Relaxed surfaces of YCu6ClO8 (Fm-3m)

Miller indices refer to the conventional cell with roughly a = 9.3 Å. A slab's termination, or an adsorbate's site, needn't be the most stable one. Unless it was free, the lattice is the bulk crystal's, which may come from another functional.

A (111) slab (2 Cl, 12 Cu, 16 O and 2 Y atoms, net moment 3.3 μB), relaxed in RPBE with the first 21 atoms held:
32
Lattice="6.6406 0 0 3.3197 5.7513 0 0 0 24.5844" pbc="T T F"
O 6.668 3.85 6.268
Cl 9.381 5.417 6.325
Cu 8.387 3.086 6.748
Cu 6.865 5.721 6.748
Cu 5.1 2.945 6.777
O 3.414 1.971 6.874
O 5.244 3.028 8.731
O 8.045 3.008 8.711
O 6.627 5.464 8.711
Y 3.321 1.918 9.481
Cu 6.641 1.918 9.481
Cu 4.981 4.793 9.481
Cu 8.301 4.793 9.481
O 1.409 0.814 10.26
O 5.233 0.815 10.262
O 3.322 4.125 10.262
O 3.322 1.918 11.822
Cu 1.661 0.959 12.192
Cu 4.981 0.959 12.192
Cu 3.32 3.834 12.192
Cl 6.641 3.834 12.192
O 0 0 12.611
O 1.93 1.115 14.138
O 4.711 1.114 14.137
O 3.32 3.523 14.137
Cu 5.024 2.901 14.824
Cu 8.257 2.901 14.825
Cu 6.64 5.701 14.825
Y 0 0 14.914
O 6.64 2.219 15.516
O 5.241 4.642 15.516
O 8.039 4.642 15.516

A (111) slab (2 Cl, 12 Cu, 16 O and 2 Y atoms, net moment 3.1 μB), relaxed in RPBE with the first 19 atoms held:
32
Lattice="6.6406 0 0 3.3197 5.7513 0 0 0 24.5844" pbc="T T F"
O 6.64 2.217 6.576
O 5.239 4.642 6.576
O 8.04 4.642 6.576
Y 0 0 7.195
Cu 5.025 2.901 7.267
Cu 8.256 2.901 7.265
Cu 6.64 5.7 7.265
O 1.929 1.114 7.953
O 4.711 1.113 7.954
O 3.319 3.524 7.954
O -0.001 -0.001 9.523
Cu 1.661 0.959 9.892
Cu 4.981 0.959 9.892
Cu 3.32 3.834 9.892
Cl 6.641 3.834 9.892
O 3.322 1.918 10.262
O 1.409 0.814 11.825
O 5.233 0.815 11.822
O 3.322 4.125 11.822
Cu 6.649 1.933 12.536
Cu 4.998 4.793 12.536
Cu 8.278 4.78 12.535
Y 3.322 1.918 12.666
O 5.263 3.039 13.301
O 8.033 3.017 13.337
O 6.628 5.449 13.337
O 3.419 1.974 15.137
Cu 5.105 2.948 15.263
Cu 8.388 3.109 15.316
Cu 6.886 5.71 15.316
O 6.657 3.844 15.79
Cl 9.322 5.382 15.888

A (111) slab with N added as an adsorbate (2 Cl, 12 Cu, 1 N, 16 O and 2 Y atoms), relaxed in RPBE with the first 19 atoms held:
33
Lattice="6.6406 0 0 3.3197 5.7513 0 0 0 24.5844" pbc="T T F"
O 6.64 2.217 6.576
O 5.239 4.642 6.576
O 8.04 4.642 6.576
Y 0 0 7.195
Cu 5.025 2.901 7.267
Cu 8.256 2.901 7.265
Cu 6.64 5.7 7.265
O 1.929 1.114 7.953
O 4.711 1.113 7.954
O 3.319 3.524 7.954
O -0.001 -0.001 9.523
Cu 1.661 0.959 9.892
Cu 4.981 0.959 9.892
Cu 3.32 3.834 9.892
Cl 6.641 3.834 9.892
O 3.322 1.918 10.262
O 1.409 0.814 11.825
O 5.233 0.815 11.822
O 3.322 4.125 11.822
Y 3.338 1.897 12.543
Cu 4.993 4.786 12.511
Cu 6.674 1.924 12.645
Cu 8.31 4.769 12.624
O 5.222 3.043 13.413
O 6.638 5.416 13.382
O 8.184 2.985 13.569
Cu 6.11 3.971 14.808
Cu 1.876 3.044 15.561
Cl 0.082 0.095 15.871
Cu 4.536 0.384 16.244
O 7.233 4.361 16.206
N 3.206 1.98 16.282
O 4.394 2.313 16.462

A (111) slab with N added as an adsorbate (2 Cl, 12 Cu, 1 N, 16 O and 2 Y atoms, net moment 0.5 μB), relaxed in RPBE with the first 19 atoms held:
33
Lattice="6.6406 0 0 3.3197 5.7513 0 0 0 24.5844" pbc="T T F"
O 6.64 2.217 6.576
O 5.239 4.642 6.576
O 8.04 4.642 6.576
Y 0 0 7.195
Cu 5.025 2.901 7.267
Cu 8.256 2.901 7.265
Cu 6.64 5.7 7.265
O 1.929 1.114 7.953
O 4.711 1.113 7.954
O 3.319 3.524 7.954
O -0.001 -0.001 9.523
Cu 1.661 0.959 9.892
Cu 4.981 0.959 9.892
Cu 3.32 3.834 9.892
Cl 6.641 3.834 9.892
O 3.322 1.918 10.262
O 1.409 0.814 11.825
O 5.233 0.815 11.822
O 3.322 4.125 11.822
Y 3.327 1.921 12.524
Cu 8.305 4.795 12.632
Cu 6.635 1.905 12.653
Cu 4.967 4.795 12.653
O 8.115 2.958 13.431
O 6.619 5.55 13.431
O 5.152 2.975 13.523
Cu 8.04 3.253 15.319
Cu 6.836 5.337 15.319
Cl 9.457 5.461 15.33
Cu 5.515 3.184 15.399
O 3.216 1.857 16.003
N 4.159 2.401 16.503
O 6.767 3.908 16.602

A (111) slab with N added as an adsorbate (2 Cl, 12 Cu, 1 N, 16 O and 2 Y atoms, net moment 2.6 μB), relaxed in RPBE with the first 21 atoms held:
33
Lattice="6.6406 0 0 3.3197 5.7513 0 0 0 24.5844" pbc="T T F"
O 6.668 3.85 6.268
Cl 9.381 5.417 6.325
Cu 8.387 3.086 6.748
Cu 6.865 5.721 6.748
Cu 5.1 2.945 6.777
O 3.414 1.971 6.874
O 5.244 3.028 8.731
O 8.045 3.008 8.711
O 6.627 5.464 8.711
Y 3.321 1.918 9.481
Cu 6.641 1.918 9.481
Cu 4.981 4.793 9.481
Cu 8.301 4.793 9.481
O 1.409 0.814 10.26
O 5.233 0.815 10.262
O 3.322 4.125 10.262
O 3.322 1.918 11.822
Cu 1.661 0.959 12.192
Cu 4.981 0.959 12.192
Cu 3.32 3.834 12.192
Cl 6.641 3.834 12.192
O 6.581 0.035 12.644
O 1.954 0.743 14.092
O 3.649 3.685 14.091
Cu 2.564 2.352 14.791
O 4.757 1.086 14.937
Y 3.391 5.708 14.944
Cu 5.041 2.987 15.39
Cu 6.574 5.642 15.393
O 5.078 4.735 16.105
N 8.002 3.048 16.154
O 6.883 2.412 16.256
O 7.995 4.334 16.258

A (111) slab (2 Cl, 12 Cu, 16 O and 2 Y atoms, net moment 5.9 μB), relaxed in r2SCAN with the first 13 atoms held:
32
Lattice="6.4644 0 0 3.2322 5.6283 0 0 0 24.3981" pbc="T T F"
Y 3.232 1.867 10.656
Cu 6.464 1.867 10.656
Cu 4.848 4.681 10.656
Cu 8.08 4.681 10.656
O 1.378 0.763 11.438
O 5.086 0.763 11.438
O 3.232 4.035 11.434
O 3.232 1.881 12.96
Cu 1.616 0.933 13.311
Cu 4.848 0.933 13.311
Cu 3.232 3.748 13.311
Cl 6.464 3.748 13.311
O 3.232 5.614 13.663
O 6.464 3.69 7.522
Cu 4.943 2.698 8.013
Cu 7.985 2.698 8.013
Cu 6.464 5.482 8.029
Cl 6.464 0.397 8.096
O 3.232 1.788 8.068
O 5.083 2.975 9.908
O 7.846 2.975 9.908
O 6.464 5.322 9.929
O 1.888 1.097 15.199
O 4.577 1.097 15.199
O 3.232 3.439 15.195
Cu 4.892 2.838 15.865
Cu 8.037 2.838 15.865
Cu 6.464 5.584 15.862
Y 3.232 5.627 15.979
O 5.123 4.537 16.543
O 7.805 4.537 16.543
O 6.464 2.183 16.552

A (111) slab (2 Cl, 12 Cu, 16 O and 2 Y atoms, net moment 5.9 μB), relaxed in r2SCAN with the first 16 atoms held:
32
Lattice="6.4644 0 0 3.2322 5.6283 0 0 0 24.3981" pbc="T T F"
O 6.464 3.69 6.272
Cl 6.464 0.397 6.846
O 3.232 1.788 6.818
Cu 4.943 2.698 6.763
Cu 7.985 2.698 6.763
Cu 6.464 5.482 6.779
O 5.083 2.975 8.658
O 7.846 2.975 8.658
O 6.464 5.322 8.679
Y 3.232 1.867 9.406
Cu 6.464 1.867 9.406
Cu 4.848 4.681 9.406
Cu 8.08 4.681 9.406
O 1.378 0.763 10.188
O 5.086 0.763 10.188
O 3.232 4.035 10.184
O 3.232 1.876 11.684
Cl 6.464 3.713 11.934
Cu 1.62 0.928 12.067
Cu 4.845 0.928 12.067
Cu 3.232 3.75 12.071
O 3.232 5.616 12.48
O 1.892 1.095 13.957
O 4.572 1.095 13.957
O 3.232 3.432 13.954
Cu 4.89 2.833 14.621
Cu 8.039 2.833 14.621
Cu 6.464 5.582 14.619
Y 3.232 5.625 14.758
O 6.464 2.182 15.304
O 5.125 4.532 15.294
O 7.804 4.532 15.294

A (111) slab (2 Cl, 12 Cu, 16 O and 2 Y atoms, net moment 5.9 μB), relaxed in r2SCAN with the first 16 atoms held:
32
Lattice="6.4644 0 0 3.2322 5.6283 0 0 0 24.3981" pbc="T T F"
O 6.464 2.183 6.596
O 5.123 4.537 6.605
O 7.805 4.537 6.605
Y 3.232 5.627 7.169
Cu 4.892 2.838 7.283
Cu 8.037 2.838 7.283
Cu 6.464 5.584 7.286
O 1.888 1.097 7.95
O 4.577 1.097 7.95
O 3.232 3.439 7.953
O 3.232 5.614 9.485
Cu 1.616 0.933 9.837
Cu 4.848 0.933 9.837
Cu 3.232 3.748 9.837
Cl 6.464 3.748 9.837
O 3.232 1.881 10.188
O 1.376 0.772 11.708
O 5.088 0.772 11.708
O 3.232 4.04 11.719
Cu 6.464 1.875 12.446
Y 3.232 1.869 12.536
Cu 4.846 4.681 12.456
Cu 8.083 4.681 12.456
O 5.093 2.981 13.217
O 7.836 2.981 13.217
O 6.464 5.314 13.191
O 3.232 1.789 15.047
Cl 6.464 0.433 15.082
Cu 4.954 2.694 15.116
Cu 7.975 2.694 15.116
Cu 6.464 5.479 15.096
O 6.464 3.694 15.613

A (111) slab with H2O added as an adsorbate (2 Cl, 12 Cu, 2 H, 17 O and 2 Y atoms, net moment 5.9 μB), relaxed in r2SCAN with the first 16 atoms held:
35
Lattice="6.4644 0 0 3.2322 5.6283 0 0 0 24.3981" pbc="T T F"
O 6.464 2.183 6.596
O 5.123 4.537 6.605
O 7.805 4.537 6.605
Y 3.232 5.627 7.169
Cu 4.892 2.838 7.283
Cu 8.037 2.838 7.283
Cu 6.464 5.584 7.286
O 1.888 1.097 7.95
O 4.577 1.097 7.95
O 3.232 3.439 7.953
O 3.232 5.614 9.485
Cu 1.616 0.933 9.837
Cu 4.848 0.933 9.837
Cu 3.232 3.748 9.837
Cl 6.464 3.748 9.837
O 3.232 1.881 10.188
O 1.374 0.783 11.706
O 5.09 0.761 11.716
O 3.211 4.041 11.722
Cu 6.469 1.879 12.447
Cu 4.852 4.683 12.438
Y 3.221 1.876 12.536
Cu 8.073 4.678 12.458
O 5.103 2.968 13.196
O 6.48 5.321 13.185
O 7.825 2.988 13.255
O 3.239 1.879 14.974
Cu 4.884 2.825 15.084
Cu 6.242 5.586 15.078
Cu 8.027 2.929 15.171
Cl 0.413 0.247 15.321
O 6.353 3.806 15.627
H 2.714 4.404 16.745
O 2.174 3.633 17.016
H 7.783 4 17.284

A (111) slab with H2O added as an adsorbate (2 Cl, 12 Cu, 2 H, 17 O and 2 Y atoms, net moment 5.9 μB), relaxed in r2SCAN with the first 16 atoms held:
35
Lattice="6.4644 0 0 3.2322 5.6283 0 0 0 24.3981" pbc="T T F"
O 6.464 3.69 6.272
Cl 6.464 0.397 6.846
O 3.232 1.788 6.818
Cu 4.943 2.698 6.763
Cu 7.985 2.698 6.763
Cu 6.464 5.482 6.779
O 5.083 2.975 8.658
O 7.846 2.975 8.658
O 6.464 5.322 8.679
Y 3.232 1.867 9.406
Cu 6.464 1.867 9.406
Cu 4.848 4.681 9.406
Cu 8.08 4.681 9.406
O 1.378 0.763 10.188
O 5.086 0.763 10.188
O 3.232 4.035 10.184
O 3.232 1.876 11.686
Cl 6.467 3.71 11.935
Cu 1.614 0.924 12.064
Cu 4.849 0.925 12.066
Cu 3.232 3.756 12.07
O 3.232 5.616 12.478
O 1.887 1.09 13.947
O 3.231 3.445 13.949
O 4.577 1.089 13.951
Cu 4.891 2.835 14.596
Cu 8.035 2.834 14.592
Cu 6.461 5.579 14.598
Y 0.006 0.011 14.818
O 6.463 2.2 15.29
O 5.142 4.522 15.289
O 7.779 4.52 15.29
H 8.727 4.562 17.118
O 3.077 5.078 17.235
H 3.792 4.458 17.418

A (111) slab (2 Cl, 12 Cu, 16 O and 2 Y atoms, net moment 5.9 μB), relaxed in r2SCAN with the first 16 atoms held:
32
Lattice="6.4644 0 0 3.2322 5.6283 0 0 0 24.3981" pbc="T T F"
O 6.464 2.183 6.596
O 5.123 4.537 6.605
O 7.805 4.537 6.605
Y 3.232 5.627 7.169
Cu 4.892 2.838 7.283
Cu 8.037 2.838 7.283
Cu 6.464 5.584 7.286
O 1.888 1.097 7.95
O 4.577 1.097 7.95
O 3.232 3.439 7.953
O 3.232 5.614 9.485
Cu 1.616 0.933 9.837
Cu 4.848 0.933 9.837
Cu 3.232 3.748 9.837
Cl 6.464 3.748 9.837
O 3.232 1.881 10.188
O 1.374 0.783 11.705
O 5.087 0.76 11.713
O 3.208 4.039 11.72
Cu 6.462 1.876 12.441
Cu 8.079 4.684 12.448
Y 3.219 1.867 12.537
Cu 4.846 4.68 12.462
O 5.09 2.95 13.22
O 7.823 3.005 13.209
O 6.496 5.316 13.196
O 3.179 1.828 15.039
Cl 0.366 0.293 15.102
Cu 7.894 2.7 15.112
Cu 4.836 2.789 15.112
Cu 6.314 5.501 15.1
O 6.381 3.702 15.613

A (111) slab with NH3 added as an adsorbate (2 Cl, 12 Cu, 3 H, 1 N, 16 O and 2 Y atoms, net moment 6 μB), relaxed in r2SCAN with the first 16 atoms held:
36
Lattice="6.4644 0 0 3.2322 5.6283 0 0 0 24.3981" pbc="T T F"
O 6.464 2.183 6.596
O 5.123 4.537 6.605
O 7.805 4.537 6.605
Y 3.232 5.627 7.169
Cu 4.892 2.838 7.283
Cu 8.037 2.838 7.283
Cu 6.464 5.584 7.286
O 1.888 1.097 7.95
O 4.577 1.097 7.95
O 3.232 3.439 7.953
O 3.232 5.614 9.485
Cu 1.616 0.933 9.837
Cu 4.848 0.933 9.837
Cu 3.232 3.748 9.837
Cl 6.464 3.748 9.837
O 3.232 1.881 10.188
O 1.37 0.787 11.714
O 5.093 0.773 11.719
O 3.218 4.038 11.725
Cu 6.472 1.902 12.447
Cu 4.851 4.683 12.443
Y 3.23 1.876 12.525
Cu 8.066 4.671 12.456
O 5.105 2.987 13.222
O 6.458 5.316 13.196
O 7.841 2.979 13.306
O 3.283 1.829 14.865
Cu 5.024 2.66 15.109
Cu 6.669 5.522 15.093
Cu 1.611 2.794 15.198
O 6.466 3.745 15.624
Cl 5.362 0.65 16.549
N 1.831 2.52 17.154
H 2.689 2.03 17.386
H 7.489 1.987 17.471
H 8.278 3.43 17.601
